Relaxed structures: P213 PdGa(110) on R-3m As(0001)

4 cells of PdGa(110) on 11 of As(0001), with [001] along [41-50]; the film is strained by +3.2% and −3.2% in the plane and +0.3% along its normal. The learned potential PET-MAD placed the film on the substrate, for up to three pairs of terminations. DFT then relaxed up to 6 Å on each side of the interface, with the rest of the substrate held and the rest of the film rigid, and the same atoms of each slab alone.

The strained slab of P213 PdGa(110) alone (64 Ga and 64 Pd atoms), relaxed in r2SCAN+rVV10:
128
Lattice="-1.8827 9.7827 0 -13.1787 -3.2609 0 0 0 25.92" pbc="T T F"
Ga -7.398 1.59 6.596
Ga -0.811 3.238 6.597
Ga -8.343 6.497 6.596
Ga -1.75 8.107 6.596
Ga -11.674 -2.678 6.838
Ga -5.083 -1.041 6.839
Ga -12.598 2.217 6.838
Ga -6.024 3.846 6.838
Ga -9.321 -1.132 7.439
Ga -2.731 0.499 7.442
Ga -10.258 3.764 7.436
Ga -3.672 5.392 7.441
Pd -11.642 -0.189 7.473
Pd -5.052 1.447 7.473
Pd -12.582 4.703 7.473
Pd -5.994 6.333 7.474
Pd -9.275 1.506 8.141
Pd -2.684 3.135 8.142
Pd -10.215 6.396 8.142
Pd -3.625 8.027 8.143
Pd -7.111 -0.546 8.46
Pd -0.52 1.084 8.459
Pd -8.05 4.344 8.46
Pd -1.459 5.974 8.457
Pd -10.901 -2.621 9.243
Pd -4.313 -0.991 9.242
Pd -11.843 2.268 9.247
Pd -5.253 3.9 9.245
Ga -13.556 0.345 9.291
Ga -6.968 1.978 9.29
Ga -14.498 5.238 9.289
Ga -7.909 6.868 9.291
Ga -10.703 0.061 9.836
Ga -4.114 1.691 9.837
Ga -11.644 4.953 9.836
Ga -5.056 6.585 9.837
Ga -8.551 -1.929 10.258
Ga -1.961 -0.297 10.258
Ga -9.492 2.964 10.257
Ga -2.902 4.594 10.258
Pd -8.379 0.608 10.922
Pd -1.789 2.239 10.923
Pd -9.32 5.5 10.922
Pd -2.731 7.13 10.921
Ga -12.665 -2.007 10.957
Ga -6.075 -0.376 10.957
Ga -13.606 2.884 10.958
Ga -7.016 4.515 10.958
Pd -12.558 0.642 11.687
Pd -5.968 2.274 11.686
Pd -13.499 5.535 11.685
Pd -6.91 7.165 11.686
Pd -10.42 -1.373 11.924
Pd -3.831 0.258 11.924
Pd -11.361 3.518 11.924
Pd -4.772 5.149 11.924
Pd -7.641 -1.789 12.654
Pd -1.052 -0.159 12.654
Ga -10.27 1.151 12.684
Ga -3.68 2.781 12.684
Pd -8.582 3.102 12.654
Pd -1.993 4.732 12.654
Ga -11.211 6.042 12.684
Ga -4.622 7.673 12.684
Ga -7.427 0.871 13.284
Ga -0.838 2.502 13.284
Ga -8.368 5.763 13.284
Ga -1.779 7.393 13.284
Ga -11.868 -2.73 13.724
Ga -5.278 -1.099 13.724
Ga -12.809 2.161 13.724
Ga -6.22 3.792 13.724
Ga -9.389 -1.2 14.409
Pd -11.691 -0.182 14.386
Ga -2.8 0.43 14.409
Pd -5.102 1.448 14.386
Ga -10.331 3.691 14.409
Pd -12.633 4.709 14.386
Ga -3.741 5.322 14.409
Pd -6.043 6.34 14.386
Pd -9.272 1.422 15.088
Pd -2.682 3.052 15.088
Pd -10.213 6.313 15.088
Pd -3.624 7.944 15.088
Pd -7.112 -0.544 15.396
Pd -0.523 1.086 15.396
Pd -8.054 4.347 15.396
Pd -1.464 5.978 15.396
Pd -10.94 -2.558 16.098
Pd -4.351 -0.928 16.098
Ga -13.582 0.36 16.144
Ga -6.992 1.99 16.144
Pd -11.882 2.333 16.098
Pd -5.292 3.964 16.098
Ga -14.523 5.251 16.144
Ga -7.934 6.881 16.144
Ga -10.755 0.063 16.736
Ga -4.165 1.694 16.736
Ga -11.696 4.955 16.736
Ga -5.106 6.585 16.736
Ga -8.58 -1.874 17.076
Ga -1.991 -0.244 17.076
Ga -9.522 3.017 17.076
Ga -2.932 4.647 17.076
Pd -8.386 0.607 17.774
Pd -1.797 2.238 17.774
Pd -9.328 5.499 17.774
Pd -2.738 7.129 17.774
Ga -12.667 -1.947 18.109
Ga -6.077 -0.317 18.109
Ga -13.608 2.944 18.109
Ga -7.019 4.575 18.109
Pd -12.567 0.633 18.495
Pd -5.978 2.264 18.495
Pd -13.509 5.525 18.495
Pd -6.919 7.155 18.495
Pd -10.371 -1.345 18.797
Pd -3.781 0.285 18.797
Pd -11.312 3.546 18.797
Pd -4.723 5.176 18.797
Pd -7.644 -1.877 19.311
Pd -1.055 -0.247 19.311
Pd -8.586 3.014 19.311
Pd -1.996 4.645 19.311
Ga -10.308 1.185 19.393
Ga -3.719 2.815 19.393
Ga -11.249 6.076 19.393
Ga -4.66 7.706 19.393
